Computed properties of LaZnGa2Ge (I4mm)

This crystal was derived from LaZnAl2Si (I4mm; itself a constructed crystal) by replacing Si by Ge, then replacing Al by Ga.

How was it computed?
We optimised the atoms and lattice with plane-wave r2SCAN in VASP, keeping the symmetry. For comparison we relaxed it with PBEsol (VASP) and the machine-learned potential PET-OMat-S.

Computing times, on virtual CPUs of a shared Intel Xeon server
Method | k-points | One run
r2SCAN (VASP) | 10×10×10 | not given
r2SCAN (GPAW) | 10×10×10 | 5.1 min on 2 CPUs
PBEsol (VASP) | 10×10×10 | not given
MS1 (VASP) | 10×10×10 | not given
PET-OMat-S | n/a | under 1 s on 1 CPU
One run is the wall time to compute the 5-atom cell from scratch, at fixed geometry with those k-points, plus any analysis of its bands, orbitals and charges, which differs between methods.

The density of states is a broadened average over interpolated bands, and can be 20% or more from the value at the Fermi level itself.

Where are the atoms?
The crystal is tetragonal (I4mm). Its primitive cell in fractional coordinates:
a, b, c = 4.483, 4.483, 5.935 Å; α, β, γ = 112.19°, 112.19°, 90°
Ga 0.7538 0.2538 0.5076
Ga 0.2538 0.7538 0.5076
Ge 0.3915 0.3915 0.7829
Zn 0.6355 0.6355 0.271
La 0.9978 0.9978 0.9957

What does the calculation predict?
Property | Method and value
Formation energy (eV/atom) | r2SCAN gives −0.514, PBEsol gives −0.493, PET-OMat-S gives −0.458
Volume per atom (Å³) | r2SCAN gives 20.17, PBEsol gives 19.64, PET-OMat-S gives 20.65
Density of states within 0.4 eV of E_F (states/eV per atom) | r2SCAN gives 0.33, PBEsol gives 0.38

It has no band gap in r2SCAN.

What is known of its stability?
At 0 K, PET-OMat-S finds almost no stiffness against one strain.